Relaxed surfaces of Nd2MgNi2 (P4/mbm)

Miller indices refer to the conventional cell with roughly a = 7.5 Å, c = 3.8 Å. A slab's termination, or an adsorbate's site, needn't be the most stable one. Unless it was free, the lattice is the bulk crystal's, which may come from another functional.

A (201) slab (8 Mg, 16 Nd and 16 Ni atoms), relaxed in r2SCAN:
40
Lattice="7.5057 0 0 0 10.7518 0 0 0 24.8302" pbc="T T F"
Nd 5.032 4.744 7.986
Nd 6.227 10.12 7.986
Ni 6.418 2.216 8.13
Ni 4.841 7.592 8.13
Mg 3.788 1.59 8.519
Mg 7.471 6.966 8.519
Nd 1.214 3.847 8.813
Nd 2.539 9.223 8.813
Ni 0.795 0.899 9.088
Ni 2.958 6.275 9.088
Ni 6.599 4.867 10.31
Ni 4.659 10.243 10.31
Nd 6.188 1.972 10.756
Nd 5.07 7.348 10.756
Mg 3.714 4.237 10.94
Mg 0.039 9.613 10.94
Nd 2.388 1.172 11.491
Nd 1.365 6.548 11.491
Ni 0.899 3.675 11.612
Ni 2.854 9.051 11.612
Ni 4.652 2.246 13.219
Ni 6.606 7.622 13.219
Nd 6.141 4.749 13.339
Nd 5.117 10.125 13.339
Mg 7.467 1.684 13.89
Mg 3.791 7.06 13.89
Nd 2.435 3.949 14.075
Nd 1.317 9.325 14.075
Ni 2.846 1.054 14.52
Ni 0.907 6.43 14.52
Ni 4.548 5.022 15.742
Ni 6.71 10.398 15.742
Nd 4.966 2.074 16.018
Nd 6.292 7.45 16.018
Mg 0.035 4.331 16.311
Mg 3.718 9.707 16.311
Ni 2.665 3.705 16.7
Ni 1.088 9.081 16.7
Nd 1.279 1.177 16.844
Nd 2.474 6.553 16.844

A (110) slab (6 Mg, 12 Nd and 12 Ni atoms), relaxed in r2SCAN:
30
Lattice="3.8492 0 0 0 10.6147 0 0 0 31.442" pbc="T T F"
Mg 1.925 0.246 7.949
Nd 0 7.92 8.657
Ni 1.925 2.462 9.393
Nd 0 4.48 10.19
Ni 1.925 9.204 10.167
Ni 1.925 6.696 10.385
Nd 0 0.821 10.547
Ni 1.925 2.727 11.734
Nd 0 7.94 12.232
Mg 1.925 5.276 12.937
Mg 1.925 10.608 13.159
Nd 0 2.684 13.877
Ni 1.925 7.956 14.47
Ni 1.925 1.415 15.721
Ni 1.925 3.896 15.721
Nd 0 6.088 15.721
Nd 0 9.781 15.721
Ni 1.925 7.956 16.972
Nd 0 2.684 17.565
Mg 1.925 10.608 18.283
Mg 1.925 5.276 18.505
Nd 0 7.94 19.211
Ni 1.925 2.727 19.708
Nd 0 0.821 20.895
Ni 1.925 6.696 21.057
Nd 0 4.48 21.252
Ni 1.925 9.204 21.275
Ni 1.925 2.462 22.049
Nd 0 7.92 22.785
Mg 1.925 0.246 23.493

A (211) slab (20 Mg, 40 Nd and 40 Ni atoms), relaxed in r2SCAN:
100
Lattice="10.7518 0 0 -5.2396 15.9444 0 0 0 28.1693" pbc="T T F"
Mg 1.234 0.475 7.975
Nd 1.296 7.516 8.665
Nd 3.781 15.356 8.717
Ni -1.64 7.669 8.913
Ni 0.961 15.628 8.929
Mg -1.21 4.991 9.023
Nd 6.366 6.327 8.983
Nd -1.594 14.209 9
Nd 1.911 3.59 9.13
Ni 4.782 3.948 9.084
Nd 4.64 11.465 9.114
Ni -3.3 11.889 9.08
Mg 1.509 12.855 9.121
Ni -4.565 13.944 9.35
Ni -0.565 2.01 9.358
Nd 7.249 2.471 9.389
Ni 2.062 10.157 9.548
Nd -0.775 10.4 9.478
Ni 3.423 5.891 9.554
Mg 4.168 1.367 10.111
Mg 6.976 9.367 10.255
Ni 7.494 4.76 11.026
Nd 1.05 0.262 11.14
Ni 8.881 0.799 11.112
Nd 3.842 8.274 11.13
Ni -0.526 12.724 11.134
Ni 0.876 8.755 11.181
Nd -1.55 7.177 11.495
Mg 4.282 13.748 11.539
Nd 1.19 15.151 11.51
Mg 1.544 5.84 11.553
Nd 4.622 4.422 11.677
Ni 6.313 6.867 11.72
Nd -3.411 12.415 11.67
Ni 2.108 2.909 11.844
Ni 4.874 10.877 11.847
Ni -1.686 14.83 11.757
Nd -0.764 3.383 11.944
Nd 1.989 11.344 12.053
Mg 6.927 2.261 12.77
Mg -1.104 10.232 12.839
Nd 3.808 1.169 13.615
Nd 6.566 9.138 13.643
Ni 0.896 1.671 13.662
Ni 3.653 9.618 13.688
Ni -0.457 5.685 13.77
Ni 2.281 13.637 13.819
Nd 9.188 0.095 14.015
Nd 7.366 5.331 14.109
Mg 4.27 6.703 14.085
Nd 1.175 8.075 14.06
Mg -3.725 14.675 14.085
Nd -0.647 13.312 14.154
Ni -1.754 7.722 14.4
Ni 1.02 15.713 14.351
Ni 4.888 3.789 14.482
Nd 1.975 4.269 14.526
Ni -3.107 11.736 14.507
Nd 4.733 12.237 14.554
Mg 9.645 3.174 15.33
Mg 1.614 11.145 15.399
Nd 6.552 2.062 16.116
Nd -1.447 10.023 16.226
Ni 3.667 2.529 16.322
Ni 6.433 10.498 16.325
Ni 2.228 6.539 16.45
Ni 4.987 14.521 16.413
Nd 1.2 0.992 16.499
Nd 3.919 8.984 16.492
Mg 6.997 7.566 16.616
Mg -0.98 15.603 16.63
Nd -0.661 6.23 16.674
Nd 2.111 14.2 16.659
Ni 9.067 0.682 17.035
Ni 7.665 4.651 16.989
Nd 4.699 5.132 17.04
Nd -3.261 13.144 17.029
Ni 1.047 8.646 17.144
Ni -0.34 12.607 17.058
Mg 1.565 4.04 17.914
Mg 4.373 12.039 18.058
Ni 6.479 3.249 18.621
Ni 5.118 7.516 18.616
Nd 9.316 3.007 18.692
Nd 1.292 10.935 18.78
Ni -1.646 11.397 18.811
Ni -2.885 15.407 18.819
Mg 7.032 0.551 19.048
Nd 6.63 9.817 19.039
Ni 1.089 1.517 19.09
Nd 3.901 1.941 19.056
Mg -1.001 8.416 19.146
Ni 3.759 9.459 19.085
Nd 2.175 7.08 19.186
Ni 2.34 13.723 19.24
Nd 4.896 15.142 19.17
Ni -0.571 5.737 19.256
Nd 7.245 5.89 19.504
Nd -0.48 13.995 19.452
Mg -3.445 12.932 20.195

A (100) slab (8 Mg, 16 Nd and 16 Ni atoms), relaxed in r2SCAN:
40
Lattice="3.8492 0 0 0 15.0114 0 0 0 30.5314" pbc="T T F"
Mg 1.925 11.816 7.88
Nd 0 8.868 9.012
Nd 0 1.187 9.094
Ni 1.925 6.872 9.08
Ni 1.925 14.189 9.095
Nd 0 4.997 9.973
Nd 0 12.62 10.384
Ni 1.925 10.322 10.513
Ni 1.925 2.765 10.559
Mg 1.925 7.487 11.517
Mg 1.925 0.107 11.609
Ni 1.925 4.704 12.159
Ni 1.925 12.084 12.439
Nd 0 2.574 12.79
Nd 0 9.948 12.81
Nd 0 6.175 13.961
Nd 0 13.71 14.007
Ni 1.925 0.91 14.379
Ni 1.925 8.356 14.368
Mg 1.925 11.262 15.234
Mg 1.925 3.75 15.297
Ni 1.925 6.655 16.164
Ni 1.925 14.102 16.153
Nd 0 1.301 16.524
Nd 0 8.836 16.57
Nd 0 5.064 17.722
Nd 0 12.437 17.742
Ni 1.925 2.928 18.093
Ni 1.925 10.307 18.373
Mg 1.925 14.904 18.923
Mg 1.925 7.525 19.014
Ni 1.925 4.69 20.018
Ni 1.925 12.246 19.972
Nd 0 2.391 20.147
Nd 0 10.014 20.559
Ni 1.925 0.822 21.436
Nd 0 13.824 21.437
Nd 0 6.144 21.519
Ni 1.925 8.139 21.452
Mg 1.925 3.196 22.652

A (310) slab (10 Mg, 20 Nd and 20 Ni atoms), relaxed in r2SCAN:
50
Lattice="3.8492 0 0 0 23.7352 0 0 0 26.2844" pbc="T T F"
Nd 0 13.473 8.021
Ni 1.925 21.461 8.149
Nd 0 9.671 8.192
Mg 1.925 4.899 8.432
Mg 1.925 16.454 8.448
Nd 0 23.513 8.472
Ni 1.925 2.052 8.664
Nd 0 19.473 8.682
Ni 1.925 7.717 8.801
Ni 1.925 11.668 9.081
Ni 1.925 14.084 9.917
Nd 0 2.885 10.447
Ni 1.925 0.576 10.528
Ni 1.925 18.402 10.488
Nd 0 6.804 10.56
Mg 1.925 21.487 10.651
Mg 1.925 9.49 10.93
Nd 0 16.135 11.074
Nd 0 12.202 11.304
Ni 1.925 4.837 11.493
Nd 0 19.438 12.561
Nd 0 23.418 12.559
Ni 1.925 7.044 12.726
Ni 1.925 17.241 12.892
Mg 1.925 2.374 13.142
Mg 1.925 14.241 13.142
Ni 1.925 11.241 13.393
Ni 1.925 21.438 13.559
Nd 0 5.064 13.725
Nd 0 9.044 13.723
Ni 1.925 23.646 14.792
Nd 0 16.28 14.98
Nd 0 12.347 15.21
Mg 1.925 18.993 15.355
Mg 1.925 6.995 15.633
Nd 0 21.678 15.725
Nd 0 1.862 15.837
Ni 1.925 4.171 15.756
Ni 1.925 10.08 15.796
Ni 1.925 14.399 16.367
Ni 1.925 16.814 17.204
Ni 1.925 20.766 17.484
Ni 1.925 2.695 17.62
Nd 0 9.009 17.602
Nd 0 4.969 17.813
Mg 1.925 12.028 17.836
Mg 1.925 23.583 17.852
Ni 1.925 7.021 18.136
Nd 0 18.811 18.092
Nd 0 15.009 18.263

A (221) slab (20 Mg, 40 Nd and 40 Ni atoms), relaxed in r2SCAN:
100
Lattice="10.6147 0 0 0 18.7013 0 0 0 26.5978" pbc="T T F"
Nd 6.138 1.826 7.96
Nd 9.784 1.826 7.96
Ni 7.961 3.823 8.111
Ni 7.961 18.286 8.157
Nd 2.654 5.475 8.414
Nd 7.961 15.268 8.574
Mg 5.503 7.777 8.939
Mg 10.419 7.777 8.939
Mg 5.379 17.354 9.025
Mg 10.543 17.354 9.025
Ni 1.384 3.095 9.256
Ni 3.923 3.095 9.256
Nd 7.961 10.123 9.341
Ni 6.766 12.755 9.332
Ni 9.156 12.755 9.332
Nd 2.654 0.631 9.556
Ni 7.961 7.261 10.034
Nd 0.832 14.231 9.99
Nd 4.475 14.231 9.99
Ni 7.961 2.453 10.074
Nd 6.136 4.8 10.057
Nd 9.786 4.8 10.057
Ni 2.654 16.555 10.082
Ni 2.654 11.99 10.265
Nd 2.654 9.057 10.463
Ni 1.4 6.489 10.689
Ni 3.907 6.489 10.689
Nd 7.961 18.428 10.802
Mg 0.052 11.151 10.966
Mg 5.255 11.151 10.966
Ni 6.654 15.739 10.977
Ni 9.268 15.739 10.977
Mg 5.331 1.774 11.21
Mg 10.591 1.774 11.21
Nd 2.654 3.824 11.621
Nd 7.961 13.171 11.673
Ni 2.654 15.056 12.041
Ni 7.961 5.733 12.098
Nd 6.107 8.031 12.128
Nd 9.815 8.031 12.128
Ni 7.961 10.284 12.11
Nd 0.811 17.362 12.238
Nd 4.496 17.362 12.238
Ni 2.654 0.921 12.363
Nd 2.654 12.229 12.904
Nd 7.961 2.814 13.034
Ni 1.417 9.61 13.03
Ni 3.891 9.61 13.03
Mg 0 4.91 13.299
Mg 5.307 4.91 13.299
Mg 0 14.261 13.299
Mg 5.307 14.261 13.299
Ni 6.724 0.211 13.568
Ni 9.198 0.211 13.568
Nd 2.654 7.006 13.564
Nd 7.961 16.293 13.694
Ni 7.961 8.9 14.235
Nd 6.119 11.16 14.359
Nd 9.803 11.16 14.359
Nd 0.8 1.79 14.47
Nd 4.507 1.79 14.47
Ni 2.654 4.087 14.5
Ni 2.654 18.238 14.487
Ni 7.961 13.466 14.557
Nd 2.654 15.351 14.924
Nd 7.961 5.997 14.977
Mg 0.024 8.046 15.388
Mg 5.284 8.046 15.388
Ni 1.347 12.783 15.621
Ni 3.96 12.783 15.621
Mg 5.36 17.371 15.632
Mg 10.562 17.371 15.632
Nd 2.654 10.094 15.796
Ni 6.708 3.332 15.909
Ni 9.214 3.332 15.909
Nd 7.961 0.764 16.135
Ni 7.961 16.532 16.333
Nd 0.828 5.021 16.541
Nd 4.479 5.021 16.541
Ni 2.654 7.368 16.524
Ni 7.961 11.966 16.516
Ni 2.654 2.56 16.564
Nd 6.14 14.291 16.608
Nd 9.782 14.291 16.608
Nd 7.961 9.189 17.042
Ni 6.692 6.726 17.342
Ni 9.23 6.726 17.342
Ni 1.458 15.766 17.266
Ni 3.849 15.766 17.266
Nd 2.654 18.399 17.256
Mg 0.071 11.168 17.572
Mg 5.236 11.168 17.572
Mg 0.196 2.044 17.659
Mg 5.111 2.044 17.659
Nd 2.654 13.254 18.024
Nd 7.961 4.345 18.184
Ni 2.654 10.236 18.441
Ni 2.654 5.998 18.487
Nd 0.831 7.994 18.638
Nd 4.476 7.994 18.638
